Relaxed crystal structures

Zr3N2F6 (P-62m), relaxed in HSE06:
{"group": "P-62m", "cell": {"a": 6.579, "c": 4.172}, "sites": [["Zr", "3f", 0.3815, 0, 0], ["N", "2c", "1/3", "2/3", 0], ["F", "3f", 0.7722, 0, 0], ["F", "3g", 0.3423, 0, 0.5]]}

YAgZrF8 (C2/c), relaxed in HSE06:
{"group": "C2/c", "cell": {"a": 6.805, "b": 10.081, "c": 8.41, "beta": 99.36}, "sites": [["Ag", "4a", 0, 0, 0], ["Y", "4e", 0, 0.3236, 0.25], ["Zr", "4e", 0, 0.6843, 0.25], ["F", "8f", 0.2057, 0.1425, 0.2901], ["F", "8f", 0.1829, 0.8568, 0.2827], ["F", "8f", 0.4023, 0.0149, 0.1158], ["F", "8f", 0.4958, 0.2416, 0.0083]]}

AgInZrF8 (P-1), relaxed in HSE06:
{"group": "P-1", "cell": {"a": 5.773, "b": 6.265, "c": 8.277, "alpha": 92.2, "beta": 96.38, "gamma": 113.07}, "sites": [["Ag", "1a", 0, 0, 0], ["Ag", "1b", 0, 0, 0.5], ["In", "2i", 0.331, 0.6879, 0.2465], ["Zr", "2i", 0.3268, 0.6814, 0.7447], ["F", "2i", 0.0483, 0.3591, 0.3155], ["F", "2i", 0.0594, 0.3614, 0.8201], ["F", "2i", 0.3111, 0.031, 0.7534], ["F", "2i", 0.3062, 0.7662, 0.9856], ["F", "2i", 0.3048, 0.7646, 0.4974], ["F", "2i", 0.3161, 0.0487, 0.2558], ["F", "2i", 0.371, 0.4164, 0.6155], ["F", "2i", 0.3986, 0.4176, 0.1235]]}

KTlZrF8 (C2/c), relaxed in HSE06:
{"group": "C2/c", "cell": {"a": 6.736, "b": 10.348, "c": 8.447, "beta": 98}, "sites": [["K", "4a", 0, 0, 0], ["Tl", "4e", 0, 0.3243, 0.25], ["Zr", "4e", 0, 0.6782, 0.25], ["F", "8f", 0.2003, 0.1421, 0.2846], ["F", "8f", 0.1833, 0.8524, 0.2749], ["F", "8f", 0.4083, 0.012, 0.1187], ["F", "8f", 0.4924, 0.2335, 0.0109]]}

CsTlZrF8 (C2/c), relaxed in HSE06:
{"group": "C2/c", "cell": {"a": 6.747, "b": 10.936, "c": 8.66, "beta": 94.92}, "sites": [["Cs", "4a", 0, 0, 0], ["Tl", "4e", 0, 0.3274, 0.25], ["Zr", "4e", 0, 0.67, 0.25], ["F", "8f", 0.1988, 0.1444, 0.2739], ["F", "8f", 0.1853, 0.8433, 0.2677], ["F", "8f", 0.4256, 0.0102, 0.1253], ["F", "8f", 0.496, 0.2192, 0.0156]]}

RbAgIn2Zr2F16 (P-1), relaxed in HSE06:
{"group": "P-1", "cell": {"a": 6.352, "b": 6.426, "c": 8.239, "alpha": 97.01, "beta": 88.4, "gamma": 117.29}, "sites": [["Rb", "1a", 0, 0, 0], ["Ag", "1b", 0, 0, 0.5], ["In", "2i", 0.3136, 0.7146, 0.236], ["Zr", "2i", 0.31, 0.6499, 0.7233], ["F", "2i", 0.0277, 0.3674, 0.2689], ["F", "2i", 0.0365, 0.3234, 0.8023], ["F", "2i", 0.3389, 0.0164, 0.7641], ["F", "2i", 0.3117, 0.73, 0.9795], ["F", "2i", 0.2996, 0.7675, 0.4912], ["F", "2i", 0.3424, 0.0861, 0.2712], ["F", "2i", 0.2732, 0.3916, 0.5505], ["F", "2i", 0.4817, 0.4975, 0.1858]]}

RbCuSc2Zr2F16 (P-1), relaxed in HSE06:
{"group": "P-1", "cell": {"a": 6.371, "b": 6.327, "c": 8.169, "alpha": 98, "beta": 87.49, "gamma": 118.59}, "sites": [["Rb", "1a", 0, 0, 0], ["Cu", "1b", 0, 0, 0.5], ["Sc", "2i", 0.3158, 0.7259, 0.2352], ["Zr", "2i", 0.3045, 0.637, 0.722], ["F", "2i", 0.0308, 0.3788, 0.2686], ["F", "2i", 0.0278, 0.32, 0.8139], ["F", "2i", 0.3398, 0.007, 0.7656], ["F", "2i", 0.3266, 0.7256, 0.9814], ["F", "2i", 0.3186, 0.7522, 0.4871], ["F", "2i", 0.3418, 0.0834, 0.2709], ["F", "2i", 0.2263, 0.343, 0.5472], ["F", "2i", 0.4854, 0.5146, 0.2036]]}

AgInZrF8 (P-1), relaxed in HSE06:
{"group": "P-1", "cell": {"a": 6.294, "b": 6.332, "c": 8.168, "alpha": 95.4, "beta": 88.33, "gamma": 116.44}, "sites": [["Ag", "1a", 0, 0, 0], ["Ag", "1b", 0, 0, 0.5], ["In", "2i", 0.3175, 0.7283, 0.2359], ["Zr", "2i", 0.3071, 0.6426, 0.7265], ["F", "2i", 0.0333, 0.3826, 0.2699], ["F", "2i", 0.037, 0.3059, 0.8175], ["F", "2i", 0.3272, 0.009, 0.77], ["F", "2i", 0.3133, 0.726, 0.9793], ["F", "2i", 0.304, 0.7732, 0.4929], ["F", "2i", 0.3436, 0.0902, 0.2684], ["F", "2i", 0.2669, 0.3864, 0.5527], ["F", "2i", 0.4845, 0.5067, 0.187]]}

AgInZrF8 (C2/c), relaxed in HSE06:
{"group": "C2/c", "cell": {"a": 7.259, "b": 10.865, "c": 8.02, "beta": 95.85}, "sites": [["Ag", "4e", 0, 1.0503, 0.25], ["In", "4e", 0, 0.382, 0.25], ["Zr", "4e", 0, 0.7096, 0.25], ["F", "8f", 0.0391, 0.8516, 0.4076], ["F", "8f", 0.2147, 0.2518, 0.266], ["F", "8f", 0.1717, 0.5367, 0.2727], ["F", "8f", 1.0114, 0.3649, 0.5059]]}

AgInZrF8 (Cc), relaxed in r2SCAN:
{"group": "Cc", "cell": {"a": 6.858, "b": 11.013, "c": 8.065, "beta": 100.07}, "sites": [["Ag", "4a", 0, 0.042, 0.31], ["In", "4a", -0.0509, 0.3778, 0.155], ["Zr", "4a", -0.053, 0.696, 0.1562], ["F", "4a", 0.0245, 0.8311, 0.3206], ["F", "4a", 0.8693, 0.8402, 0.0051], ["F", "4a", 0.1546, 0.2385, 0.1947], ["F", "4a", 0.7354, 0.242, 0.1189], ["F", "4a", 0.1334, 0.5304, 0.1904], ["F", "4a", 0.7539, 0.5268, 0.1199], ["F", "4a", -0.0512, 0.3712, 0.4108], ["F", "4a", 0.9281, 0.3789, 0.8971]]}

AgInZrF8 (Cc), relaxed in HSE06:
{"group": "Cc", "cell": {"a": 7.033, "b": 11, "c": 8.1, "beta": 98.19}, "sites": [["Ag", "4a", 0, 0.0438, 0.31], ["In", "4a", 0.9657, 0.3773, 0.1823], ["Zr", "4a", 0.9678, 0.6985, 0.184], ["F", "4a", 0.0356, 0.8334, 0.3458], ["F", "4a", 0.9112, 0.8438, 0.0354], ["F", "4a", 0.1797, 0.2447, 0.2132], ["F", "4a", 0.7569, 0.2416, 0.1561], ["F", "4a", 0.1435, 0.5308, 0.2125], ["F", "4a", 0.7837, 0.5296, 0.1541], ["F", "4a", 0.972, 0.3674, 0.4383], ["F", "4a", 0.9484, 0.3742, 0.9262]]}
